Crystal record: CuHg2AlSeS3 (Cm)

CuHg2AlSeS3 was built from AgHg2AlS4 (I-42m; itself a constructed crystal) by replacing Ag by Cu, then replacing 25% of the S by Se in an ordered pattern.

How was it computed?
r2SCAN: meta-GGA DFT (our DFT code), gave the structure
HSE06: hybrid DFT (VASP), relaxed for itself
PBEsol: plane-wave DFT (our DFT code), relaxed for itself

Computing times, on virtual CPUs of a shared AMD EPYC server
Method | k-points | One run
r2SCAN (our DFT code) | 6×6×6 | 2.5 min on 1 CPU
PBEsol (our DFT code) | 6×6×6 | 85 s on 1 CPU
mBJ (VASP) | 6×6×6 | not given
HSE06 (VASP) | 3×3×3 | not given
One run is the wall time to compute the 8-atom cell from scratch, at fixed geometry with those k-points, plus any analysis of its bands, orbitals and charges, which differs between methods. Semilocal runs correct the energies, forces and stresses of HSE06 (VASP) for a coarse k-mesh, and a single run's time leaves them out.

Spin-orbit coupling is left out of the properties listed below, though the crystal holds Hg. The formation energy's elemental references include the S8 molecule. The HSE06 k-mesh is coarse, which can put its gap about 0.05 eV off.

Where are the atoms?
The crystal is monoclinic (Cm). Its primitive cell in fractional coordinates:
a, b, c = 7.023, 7.012, 6.992 Å; α, β, γ = 132.77°, 132.82°, 69.27°
Al 0.5095 0.4933 0
Se 0.1435 0.6452 0
S 0.3632 0.358 0.5088
S 0.6402 0.1472 0
S 0.8544 0.8492 0.4912
Cu 0.9893 0.0224 0
Hg 0.2547 0.7471 0.5094
Hg 0.7453 0.2377 0.4906

What is known of its stability?
At 0 K, r2SCAN finds no imaginary vibration at the zone centre.

What does the calculation predict?
Property | r2SCAN | HSE06 | PBEsol
Band gap (eV) | 0.47 | 1.32 | 0.16
Formation energy (eV/atom) | −0.566 | −0.565 | −0.474
Volume per atom (Å³) | 22.71 | 23.03 | 22.22
Bulk modulus (GPa) | n/a | n/a | 69
Harmonic-mean electron mass (m_e) | 0.093 | 0.140 | n/a
Harmonic-mean hole mass (m_e) | n/a | 0.39 | n/a

In r2SCAN the gap is direct; the valence edge is mainly Cu d and S p; the conduction edge is mainly Hg s and S s.